Relaxed structures from a DFT study of an N dangling bond (backed by three Ga) near the interface of SiO2 on the polar faces of GaN

They can include metastable forms and reference structures, such as a clean host or a free molecule. Learned potentials proposed many of the starting structures, and made any amorphous part.

A reaction's end (Ga79H7N75O73Si33, net moment 1 μB), relaxed in r2SCAN:
267
Lattice="11.4786 0 0 -0.4415 11.4701 0 0.483 -0.349 25.1699" pbc="T T T"
N 2.295 8.852 0.439
N 8.452 7.205 0.51
N 4.578 11.115 0.605
N 9.377 4.19 0.698
N 6.24 4.885 0.748
N 3.22 5.737 0.711
N 0.114 6.485 0.714
N 5.404 8.018 0.689
N 0.998 3.471 0.848
N 10.7 9.565 0.83
N 1.875 0.457 0.851
N 10.309 1.189 0.906
N 7.721 10.348 0.855
N 4.089 2.724 0.967
N 7.188 1.927 1.102
Ga 4.063 9.35 1.221
Ga 8.006 5.434 1.267
Ga 1.876 7.065 1.264
Ga 10.246 7.737 1.254
Ga 7.193 8.545 1.332
Ga 1.019 10.087 1.324
Ga 6.746 0.095 1.365
Ga 3.705 0.884 1.351
Ga 8.995 2.444 1.436
Ga 2.749 4.003 1.433
Ga 11.117 4.746 1.363
Ga 4.99 6.211 1.371
Ga 0.559 1.705 1.502
Ga 5.842 3.209 1.539
Ga 9.449 10.892 1.502
N 1.891 7.047 3.249
N 10.243 7.776 3.245
N 4.082 9.319 3.222
N 6.741 0.114 3.347
N 3.667 0.892 3.333
N 11.138 4.726 3.321
N 8.05 5.497 3.258
N 4.978 6.26 3.314
N 7.182 8.535 3.284
N 1.013 10.07 3.285
N 0.576 1.679 3.423
N 8.952 2.442 3.399
N 2.754 3.981 3.368
N 9.411 10.846 3.424
N 5.849 3.201 3.457
Ga 3.208 5.772 3.949
Ga 0.113 6.525 3.906
Ga 8.5 7.261 3.94
Ga 5.404 8.052 3.926
Ga 2.34 8.816 3.933
Ga 1.903 0.376 3.969
Ga 10.284 1.169 4.032
Ga 7.18 1.9 4.001
Ga 4.065 2.68 4.009
Ga 0.99 3.476 3.999
Ga 9.368 4.247 3.969
Ga 6.307 5.006 3.988
Ga 10.735 9.539 3.951
Ga 7.628 10.314 3.974
Ga 4.533 11.08 3.962
N 1.888 0.377 5.923
N 7.167 1.912 5.943
N 0.99 3.459 5.931
N 9.364 4.243 5.919
N 6.298 5.002 5.934
N 3.223 5.76 5.896
N 0.121 6.519 5.879
N 8.499 7.274 5.904
N 5.419 8.048 5.899
N 2.344 8.825 5.896
N 10.741 9.553 5.904
N 7.629 10.32 5.93
N 4.538 11.087 5.927
N 10.28 1.16 5.977
N 4.067 2.69 5.958
Ga 8.931 2.449 6.54
Ga 11.142 4.729 6.535
Ga 1.901 7.035 6.507
Ga 10.265 7.787 6.54
Ga 6.749 0.126 6.57
Ga 3.645 0.888 6.561
Ga 0.589 1.669 6.571
Ga 5.852 3.212 6.556
Ga 2.743 3.993 6.561
Ga 8.048 5.507 6.597
Ga 4.977 6.27 6.577
Ga 7.181 8.543 6.574
Ga 4.106 9.308 6.576
Ga 1.01 10.076 6.579
Ga 9.408 10.815 6.551
N 1.927 7.039 8.435
N 6.76 0.131 8.529
N 3.639 0.894 8.513
N 0.603 1.661 8.528
N 8.916 2.446 8.469
N 5.84 3.221 8.505
N 2.714 4.004 8.502
N 11.137 4.708 8.479
N 4.985 6.266 8.541
N 10.259 7.791 8.495
N 7.193 8.55 8.54
N 9.43 10.803 8.501
N 8.029 5.502 8.561
N 4.123 9.308 8.551
N 1.012 10.084 8.557
Ga 10.264 1.166 9.02
Ga 0.157 6.514 9.002
Ga 7.16 1.941 9.136
Ga 4.046 2.721 9.069
Ga 9.369 4.213 9.134
Ga 2.332 8.788 9.148
Ga 4.542 11.124 9.133
Ga 1.904 0.389 9.234
Ga 0.973 3.452 9.191
Ga 6.26 4.976 9.242
Ga 3.21 5.766 9.184
Ga 8.508 7.277 9.204
Ga 5.456 8.02 9.212
Ga 10.744 9.536 9.212
Ga 7.67 10.333 9.173
N 10.23 1.177 10.898
N 0.225 6.516 10.866
N 3.984 2.753 10.953
N 7.123 1.949 11.086
N 9.355 4.199 11.073
N 3.224 5.759 11.107
N 2.371 8.792 11.097
N 7.738 10.36 11.122
N 4.533 11.144 11.117
N 0.899 3.424 11.215
N 8.507 7.264 11.181
N 5.483 8.045 11.234
N 1.927 0.4 11.29
N 6.214 4.948 11.255
N 10.79 9.48 11.254
Ga 4.126 9.334 11.491
Ga 11.105 4.837 11.604
Ga 6.798 0.153 11.709
Ga 3.746 1.041 11.746
Ga 0.431 1.567 11.711
Ga 8.919 2.409 11.672
Ga 5.718 3.113 11.731
Ga 10.349 7.588 11.673
Ga 9.536 10.901 11.684
Ga 2.717 3.993 11.8
Ga 8.015 5.443 11.772
Ga 1.891 6.993 11.792
Ga 7.27 8.611 11.895
Ga 1.094 10.028 11.924
Ga 4.913 6.26 11.962
O 10.632 6.043 13.052
O 10.964 0.322 13.19
O 4.883 2.038 13.212
H 2.731 3.932 13.325
H 1.677 6.929 13.3
O 8.939 1.984 13.436
O 6.652 -0.164 13.451
O 8.183 5.304 13.563
O 7.406 8.933 13.69
O 1.478 9.775 13.67
O 4.814 6.363 13.788
Si 9.608 5.576 14.239
Si 9.828 0.924 14.258
Si 7.079 10.354 14.411
Si 4.969 2.425 14.813
O 8.507 11.115 14.754
O 6.069 3.639 14.861
O 10.15 4.241 14.944
O 3.189 8.085 14.893
Si 2.401 9.498 14.947
O 3.555 10.653 14.967
Si 3.948 6.674 15.117
O 3.524 2.917 15.343
O 2.829 5.492 15.326
O 9.639 6.822 15.273
O 10.592 1.677 15.468
O 5.449 1.204 15.748
O 0.994 3.503 15.667
O 6.109 10.239 15.721
Si 10.907 3.206 15.923
Si 2.502 4.027 15.932
O 7.379 5.847 16.026
Si 4.748 11.085 15.986
Si 6.788 4.318 16.15
O 1.556 9.552 16.311
Si 8.533 6.945 16.433
O 4.802 6.792 16.531
O 8.203 8.523 16.648
O 7.92 3.301 16.684
O 10.519 9.871 16.855
O 5.633 4.443 17.288
O 10.368 3.366 17.46
O 2.617 4.114 17.52
Si 0.511 9.588 17.514
Si 9.037 9.648 17.483
O 4.238 10.812 17.496
O 8.121 10.968 17.671
Si 5.283 5.936 17.846
O 9.131 6.47 17.86
Si 8.836 3.207 18.027
O 0.534 8.165 18.311
O 0.93 10.792 18.535
O 6.615 6.429 18.679
O 8.6 1.815 18.79
Si 2.759 4.869 18.923
O 4.074 5.823 18.907
Si 4.892 -0.175 19.029
Si 8.026 0.319 18.979
O 9.386 9.192 19.007
O 6.437 0.279 19.137
O 8.366 4.36 19.077
Si 8.149 5.97 19.054
O 1.474 5.806 19.22
O 4.007 1.16 19.299
Si 1.002 7.304 19.607
O 2.93 3.662 19.964
O 4.047 10.047 20.011
Si 1.209 -0.133 20.061
O 1.646 1.413 20.27
Si 3.132 2.102 20.297
O 2.274 8.06 20.256
O 8.166 11.087 20.328
Si 9.443 10.102 20.356
O 8.611 6.617 20.451
O 10.712 11.092 20.485
O 11.24 7.139 20.658
Si 2.886 9.389 20.949
H 7.535 2.778 21.063
O 1.708 10.491 21.062
Si 9.775 7.364 21.299
O 9.478 8.95 21.475
H 7.595 2.268 21.601
O 3.94 2.189 21.692
O 5.377 0.05 22.321
O 3.255 8.952 22.478
Si 4.818 1.464 22.819
O 9.66 6.753 22.822
O 5.736 8.971 23.414
O 4.946 4.496 23.486
O 11.06 4.59 23.536
O 1.14 7.627 23.493
O 5.994 2.223 23.645
O 9.784 2.23 23.607
O 8.36 4.416 23.64
O 2.337 5.026 23.557
O 1.114 1.18 23.729
O 6.972 6.571 23.651
O 4.269 6.92 23.801
O 8.323 8.64 23.83
Si 2.291 8.693 23.779
O 9.909 10.649 23.823
Ga 5.603 10.714 23.784
O 7.786 -0.228 23.858
O 3.691 0.98 23.948
Ga 0.771 5.885 23.922
Si 8.525 7.053 23.938
O 1.607 10.177 23.88
Si 9.789 3.766 24.042
Ga 6.608 3.973 23.973
Ga 10.847 0.89 24.099
Si 3.787 5.381 24.081
Si 5.734 7.565 24.084
Si 2.293 0.255 24.259
Si 8.445 10.171 24.255
H 1.49 3.066 24.994
H 11.13 9.341 24.983
H 4.682 2.396 25.122

A reaction's end (Ga79H7N75O73Si33, net moment 1 μB), relaxed in r2SCAN:
267
Lattice="11.4786 0 0 -0.4415 11.4701 0 0.483 -0.349 25.1699" pbc="T T T"
N 2.295 8.852 0.439
N 8.452 7.205 0.51
N 4.578 11.115 0.605
N 9.377 4.19 0.699
N 6.24 4.885 0.748
N 3.22 5.737 0.712
N 0.114 6.484 0.714
N 5.405 8.018 0.689
N 0.998 3.471 0.848
N 10.7 9.565 0.83
N 1.875 0.457 0.851
N 10.31 1.189 0.906
N 7.721 10.347 0.855
N 4.09 2.724 0.966
N 7.189 1.927 1.103
Ga 4.063 9.349 1.221
Ga 8.006 5.434 1.268
Ga 1.876 7.065 1.264
Ga 10.246 7.736 1.254
Ga 7.193 8.545 1.332
Ga 1.019 10.087 1.324
Ga 6.746 0.095 1.365
Ga 3.706 0.884 1.351
Ga 8.995 2.444 1.436
Ga 2.75 4.003 1.433
Ga 11.117 4.746 1.364
Ga 4.991 6.211 1.372
Ga 0.559 1.705 1.503
Ga 5.843 3.209 1.539
Ga 9.449 10.892 1.503
N 1.891 7.047 3.249
N 10.243 7.776 3.245
N 4.082 9.319 3.222
N 6.741 0.114 3.347
N 3.668 0.891 3.333
N 11.138 4.726 3.321
N 8.05 5.497 3.259
N 4.978 6.26 3.314
N 7.182 8.535 3.284
N 1.013 10.069 3.285
N 0.576 1.678 3.423
N 8.952 2.441 3.399
N 2.755 3.981 3.368
N 9.411 10.846 3.424
N 5.849 3.201 3.457
Ga 3.208 5.772 3.949
Ga 0.113 6.524 3.906
Ga 8.5 7.261 3.94
Ga 5.404 8.052 3.926
Ga 2.34 8.815 3.933
Ga 1.903 0.376 3.969
Ga 10.284 1.168 4.032
Ga 7.18 1.9 4.001
Ga 4.065 2.68 4.009
Ga 0.99 3.476 4
Ga 9.368 4.247 3.969
Ga 6.307 5.005 3.988
Ga 10.735 9.539 3.951
Ga 7.628 10.314 3.974
Ga 4.533 11.08 3.962
N 1.888 0.377 5.923
N 7.167 1.912 5.943
N 0.99 3.459 5.931
N 9.364 4.243 5.919
N 6.298 5.002 5.934
N 3.223 5.76 5.896
N 0.121 6.519 5.879
N 8.499 7.274 5.904
N 5.419 8.047 5.899
N 2.344 8.825 5.896
N 10.741 9.553 5.905
N 7.629 10.319 5.93
N 4.538 11.087 5.927
N 10.28 1.159 5.977
N 4.067 2.69 5.958
Ga 8.931 2.448 6.54
Ga 11.142 4.728 6.535
Ga 1.901 7.035 6.507
Ga 10.264 7.787 6.541
Ga 6.749 0.126 6.571
Ga 3.645 0.888 6.562
Ga 0.589 1.669 6.571
Ga 5.852 3.212 6.556
Ga 2.743 3.992 6.561
Ga 8.048 5.507 6.598
Ga 4.977 6.27 6.577
Ga 7.181 8.543 6.574
Ga 4.106 9.308 6.577
Ga 1.01 10.076 6.579
Ga 9.408 10.814 6.551
N 1.926 7.039 8.435
N 6.76 0.13 8.529
N 3.639 0.893 8.514
N 0.603 1.661 8.528
N 8.916 2.446 8.469
N 5.84 3.22 8.505
N 2.714 4.004 8.502
N 11.137 4.707 8.479
N 4.984 6.266 8.541
N 10.258 7.791 8.495
N 7.193 8.549 8.54
N 9.43 10.803 8.501
N 8.029 5.502 8.561
N 4.123 9.308 8.552
N 1.012 10.084 8.557
Ga 10.264 1.166 9.021
Ga 0.157 6.514 9.002
Ga 7.16 1.94 9.136
Ga 4.046 2.721 9.069
Ga 9.369 4.212 9.134
Ga 2.332 8.788 9.148
Ga 4.542 11.124 9.133
Ga 1.904 0.389 9.234
Ga 0.973 3.452 9.191
Ga 6.26 4.976 9.242
Ga 3.21 5.766 9.184
Ga 8.508 7.277 9.204
Ga 5.456 8.02 9.212
Ga 10.744 9.535 9.212
Ga 7.669 10.333 9.174
N 10.23 1.177 10.898
N 0.225 6.516 10.866
N 3.984 2.753 10.953
N 7.123 1.949 11.086
N 9.354 4.199 11.073
N 3.224 5.759 11.107
N 2.371 8.792 11.097
N 7.737 10.359 11.122
N 4.533 11.144 11.117
N 0.899 3.423 11.215
N 8.507 7.263 11.181
N 5.483 8.044 11.234
N 1.926 0.4 11.29
N 6.214 4.948 11.255
N 10.789 9.48 11.254
Ga 4.125 9.333 11.491
Ga 11.104 4.837 11.604
Ga 6.798 0.153 11.709
Ga 3.745 1.041 11.746
Ga 0.431 1.566 11.711
Ga 8.919 2.409 11.672
Ga 5.717 3.112 11.731
Ga 10.348 7.588 11.673
Ga 9.536 10.9 11.684
Ga 2.716 3.993 11.8
Ga 8.015 5.442 11.772
Ga 1.891 6.992 11.792
Ga 7.269 8.611 11.895
Ga 1.094 10.028 11.924
Ga 4.913 6.26 11.961
O 10.631 6.042 13.052
O 10.964 0.322 13.19
O 4.882 2.037 13.211
H 2.731 3.932 13.325
H 1.676 6.929 13.3
O 8.938 1.983 13.436
O 6.651 -0.164 13.451
O 8.182 5.304 13.563
O 7.406 8.933 13.69
O 1.477 9.775 13.67
O 4.814 6.362 13.787
Si 9.608 5.575 14.239
Si 9.828 0.923 14.258
Si 7.079 10.353 14.411
Si 4.969 2.424 14.813
O 8.507 11.114 14.754
O 6.068 3.639 14.86
O 10.15 4.24 14.944
O 3.189 8.085 14.89
Si 2.401 9.498 14.946
O 3.555 10.653 14.967
Si 3.947 6.674 15.116
O 3.524 2.917 15.343
O 2.829 5.492 15.325
O 9.639 6.822 15.273
O 10.591 1.677 15.468
O 5.448 1.204 15.748
O 0.994 3.503 15.667
O 6.109 10.239 15.721
Si 10.907 3.206 15.923
Si 2.502 4.027 15.931
O 7.379 5.847 16.025
Si 4.747 11.085 15.986
Si 6.787 4.319 16.149
O 1.556 9.551 16.311
Si 8.533 6.945 16.433
O 4.802 6.792 16.53
O 8.203 8.523 16.647
O 7.919 3.302 16.683
O 10.519 9.87 16.855
O 5.632 4.443 17.288
O 10.367 3.366 17.46
O 2.617 4.115 17.519
Si 0.511 9.587 17.514
Si 9.037 9.648 17.483
O 4.237 10.812 17.495
O 8.122 10.969 17.67
Si 5.283 5.936 17.845
O 9.13 6.47 17.86
Si 8.836 3.207 18.026
O 0.534 8.164 18.311
O 0.93 10.791 18.534
O 6.615 6.429 18.678
O 8.598 1.815 18.79
Si 2.759 4.869 18.923
O 4.074 5.823 18.906
Si 4.892 -0.175 19.028
Si 8.026 0.319 18.978
O 9.385 9.192 19.006
O 6.436 0.278 19.135
O 8.365 4.36 19.077
Si 8.148 5.97 19.053
O 1.473 5.805 19.221
O 4.008 1.16 19.298
Si 1.002 7.304 19.607
O 2.93 3.662 19.963
O 4.047 10.047 20.01
Si 1.209 -0.133 20.06
O 1.646 1.413 20.269
Si 3.132 2.102 20.296
O 2.274 8.059 20.256
O 8.166 11.088 20.328
Si 9.443 10.102 20.355
O 8.611 6.617 20.451
O 10.712 11.092 20.483
O 11.239 7.138 20.658
Si 2.886 9.389 20.949
H 7.546 2.779 21.07
O 1.707 10.491 21.062
Si 9.774 7.364 21.299
O 9.478 8.95 21.474
H 7.595 2.267 21.607
O 3.94 2.188 21.692
O 5.378 0.05 22.321
O 3.255 8.952 22.479
Si 4.818 1.463 22.819
O 9.659 6.753 22.821
O 5.736 8.971 23.414
O 4.947 4.496 23.486
O 11.06 4.59 23.537
O 1.14 7.627 23.493
O 5.993 2.223 23.645
O 9.784 2.23 23.608
O 8.36 4.416 23.641
O 2.338 5.026 23.558
O 1.114 1.18 23.73
O 6.972 6.572 23.651
O 4.269 6.92 23.802
O 8.323 8.64 23.83
Si 2.292 8.693 23.779
O 9.909 10.649 23.824
Ga 5.603 10.714 23.784
O 7.786 -0.228 23.859
O 3.692 0.979 23.948
Ga 0.772 5.885 23.922
Si 8.525 7.052 23.938
O 1.607 10.176 23.88
Si 9.789 3.766 24.043
Ga 6.608 3.973 23.973
Ga 10.847 0.89 24.1
Si 3.787 5.382 24.081
Si 5.734 7.565 24.085
Si 2.293 0.254 24.259
Si 8.445 10.171 24.256
H 1.49 3.065 24.994
H 11.13 9.341 24.983
H 4.684 2.395 25.122

A reaction's end (Ga79H7N75O73Si33, net moment 1 μB), relaxed in r2SCAN:
267
Lattice="11.4786 0 0 -0.4415 11.4701 0 0.483 -0.349 25.1699" pbc="T T T"
N 2.304 8.851 0.442
N 8.462 7.2 0.521
N 4.596 11.114 0.611
N 9.39 4.181 0.718
N 6.251 4.883 0.741
N 3.217 5.741 0.737
N 0.117 6.486 0.73
N 5.413 8.01 0.694
N 10.712 9.565 0.835
N 1.891 0.466 0.853
N 10.316 1.188 0.915
N 7.2 1.925 0.904
N 1.012 3.471 0.86
N 7.723 10.353 0.851
N 4.111 2.725 0.974
Ga 4.075 9.347 1.225
Ga 8.014 5.429 1.274
Ga 1.878 7.068 1.281
Ga 10.252 7.738 1.268
Ga 7.2 8.546 1.334
Ga 1.031 10.094 1.326
Ga 6.761 0.113 1.394
Ga 3.721 0.886 1.358
Ga 8.979 2.43 1.45
Ga 11.127 4.743 1.378
Ga 5.001 6.199 1.379
Ga 0.565 1.706 1.509
Ga 5.883 3.191 1.524
Ga 2.764 3.998 1.45
Ga 9.455 10.889 1.504
N 4.092 9.316 3.227
N 3.68 0.889 3.339
N 11.149 4.723 3.334
N 8.06 5.493 3.266
N 4.988 6.254 3.321
N 1.897 7.048 3.262
N 10.251 7.775 3.256
N 7.19 8.534 3.287
N 1.023 10.07 3.288
N 6.753 0.118 3.353
N 0.584 1.677 3.43
N 8.953 2.435 3.4
N 5.87 3.19 3.441
N 2.767 3.976 3.382
N 9.418 10.844 3.427
Ga 0.12 6.522 3.917
Ga 8.506 7.258 3.947
Ga 5.414 8.047 3.931
Ga 2.349 8.816 3.941
Ga 1.913 0.376 3.975
Ga 10.289 1.168 4.036
Ga 7.19 1.899 4.018
Ga 4.086 2.678 4.01
Ga 1.001 3.473 4.01
Ga 9.376 4.239 3.974
Ga 6.316 4.994 3.989
Ga 3.217 5.77 3.958
Ga 10.743 9.539 3.957
Ga 7.636 10.312 3.981
Ga 4.545 11.077 3.968
N 1.897 0.375 5.929
N 0.999 3.456 5.941
N 9.373 4.239 5.925
N 6.306 4.996 5.938
N 3.231 5.757 5.905
N 0.129 6.516 5.89
N 8.507 7.27 5.911
N 5.427 8.044 5.904
N 2.353 8.823 5.903
N 10.75 9.551 5.911
N 7.637 10.316 5.937
N 4.548 11.083 5.933
N 10.289 1.157 5.982
N 7.176 1.909 5.955
N 4.08 2.687 5.962
Ga 8.941 2.445 6.549
Ga 11.15 4.725 6.543
Ga 1.909 7.032 6.515
Ga 10.272 7.784 6.548
Ga 6.758 0.122 6.579
Ga 3.654 0.886 6.566
Ga 0.597 1.665 6.578
Ga 5.861 3.21 6.566
Ga 2.753 3.988 6.567
Ga 8.056 5.502 6.603
Ga 4.986 6.266 6.582
Ga 7.19 8.54 6.58
Ga 4.115 9.304 6.583
Ga 1.018 10.074 6.586
Ga 9.417 10.812 6.557
N 1.934 7.035 8.444
N 6.768 0.127 8.537
N 3.647 0.89 8.519
N 0.611 1.657 8.535
N 8.925 2.442 8.477
N 5.848 3.217 8.515
N 2.723 4 8.508
N 11.145 4.704 8.487
N 4.993 6.262 8.547
N 10.266 7.787 8.502
N 7.201 8.546 8.547
N 9.438 10.8 8.508
N 8.037 5.498 8.568
N 4.131 9.304 8.558
N 1.02 10.081 8.564
Ga 10.272 1.162 9.028
Ga 0.164 6.51 9.012
Ga 7.168 1.937 9.144
Ga 4.054 2.717 9.076
Ga 9.377 4.209 9.142
Ga 4.549 11.12 9.139
Ga 1.912 0.386 9.24
Ga 0.981 3.449 9.198
Ga 3.219 5.762 9.19
Ga 8.516 7.273 9.211
Ga 5.464 8.016 9.219
Ga 2.339 8.784 9.155
Ga 10.751 9.532 9.219
Ga 7.678 10.329 9.18
Ga 6.268 4.973 9.251
N 10.237 1.173 10.906
N 0.23 6.511 10.877
N 3.992 2.748 10.961
N 7.13 1.945 11.094
N 9.361 4.195 11.082
N 3.231 5.755 11.114
N 2.378 8.788 11.105
N 7.745 10.355 11.129
N 4.54 11.14 11.124
N 0.906 3.419 11.223
N 8.514 7.258 11.189
N 5.49 8.04 11.241
N 1.934 0.396 11.298
N 6.221 4.944 11.264
N 10.796 9.476 11.262
Ga 4.133 9.329 11.497
Ga 11.111 4.832 11.615
Ga 6.805 0.148 11.714
Ga 0.439 1.563 11.718
Ga 8.926 2.405 11.68
Ga 5.725 3.108 11.738
Ga 10.355 7.584 11.682
Ga 9.543 10.896 11.692
Ga 3.753 1.037 11.753
Ga 2.724 3.989 11.806
Ga 8.022 5.438 11.781
Ga 1.899 6.988 11.799
Ga 7.277 8.607 11.901
Ga 1.101 10.024 11.931
Ga 4.919 6.256 11.97
O 10.638 6.031 13.067
O 10.97 0.319 13.199
O 4.89 2.033 13.22
H 2.737 3.929 13.331
H 1.685 6.924 13.308
O 8.946 1.982 13.445
O 6.658 -0.169 13.457
O 8.187 5.298 13.573
O 7.415 8.928 13.695
O 1.478 9.764 13.677
O 4.813 6.361 13.797
Si 9.833 0.92 14.267
Si 9.61 5.57 14.254
Si 7.086 10.348 14.416
Si 4.97 2.416 14.822
O 8.512 11.11 14.762
O 6.07 3.63 14.881
O 3.181 8.074 14.913
O 10.143 4.239 14.976
Si 2.4 9.49 14.955
O 3.56 10.64 14.968
Si 3.946 6.664 15.127
O 3.521 2.905 15.345
O 2.829 5.48 15.332
O 9.635 6.821 15.283
O 10.591 1.671 15.481
O 0.989 3.497 15.688
O 6.115 10.231 15.725
O 5.446 1.193 15.756
Si 10.902 3.198 15.945
Si 2.502 4.016 15.938
O 7.383 5.834 16.042
Si 4.752 11.072 15.988
Si 6.789 4.306 16.171
O 1.553 9.558 16.317
Si 8.532 6.939 16.447
O 4.8 6.779 16.543
O 7.915 3.286 16.712
O 8.2 8.517 16.665
O 10.514 9.867 16.864
O 5.634 4.434 17.308
O 10.362 3.346 17.485
O 2.631 4.102 17.525
Si 0.507 9.583 17.52
Si 9.034 9.645 17.496
O 4.244 10.79 17.497
O 8.122 10.97 17.688
Si 5.281 5.927 17.86
O 9.131 6.465 17.875
Si 8.83 3.196 18.056
O 0.531 8.156 18.309
O 0.924 10.783 18.546
O 6.613 6.424 18.694
O 8.582 1.814 18.838
Si 2.757 4.857 18.928
O 4.073 5.813 18.922
Si 4.887 -0.191 19.029
Si 8.02 0.309 19
O 9.387 9.189 19.019
O 8.364 4.357 19.1
Si 8.147 5.967 19.068
O 6.429 0.265 19.153
O 1.467 5.792 19.214
O 3.997 1.145 19.28
Si 1 7.292 19.602
O 2.921 3.649 19.968
O 4.04 10.035 20.014
Si 1.208 -0.147 20.075
O 2.277 8.04 20.248
O 1.656 1.395 20.294
Si 3.139 2.088 20.293
O 8.16 11.073 20.346
Si 9.443 10.097 20.37
O 8.609 6.616 20.466
O 10.708 11.092 20.497
O 11.241 7.129 20.657
Si 2.883 9.367 20.951
O 1.698 10.461 21.07
Si 9.781 7.358 21.308
O 9.487 8.943 21.487
O 3.983 2.18 21.666
H 6.765 4.132 21.684
O 5.345 0.016 22.344
O 3.254 8.916 22.476
Si 4.845 1.463 22.81
O 9.676 6.743 22.829
O 5.738 8.944 23.411
O 1.119 7.651 23.516
O 6.075 2.214 23.568
O 9.779 2.223 23.63
O 4.89 4.411 23.56
O 11.082 4.576 23.555
O 2.322 5.045 23.573
O 1.121 1.185 23.736
O 8.392 4.435 23.669
O 6.98 6.546 23.656
O 7.795 -0.265 23.803
O 4.294 6.884 23.801
O 8.329 8.617 23.84
Si 2.292 8.699 23.785
O 9.918 10.641 23.83
Ga 5.607 10.684 23.788
Ga 6.615 4 23.933
Ga 0.761 5.902 23.939
Si 8.538 7.028 23.948
O 1.652 10.2 23.876
O 3.702 1.04 23.953
Ga 10.857 0.883 24.111
Si 9.812 3.76 24.067
Si 3.77 5.37 24.113
Si 5.744 7.545 24.093
Si 8.452 10.153 24.248
Si 2.317 0.279 24.262
H 7.656 1.545 25.047
H 1.504 3.073 25.006
H 11.138 9.334 24.988
H 4.664 2.409 25.128
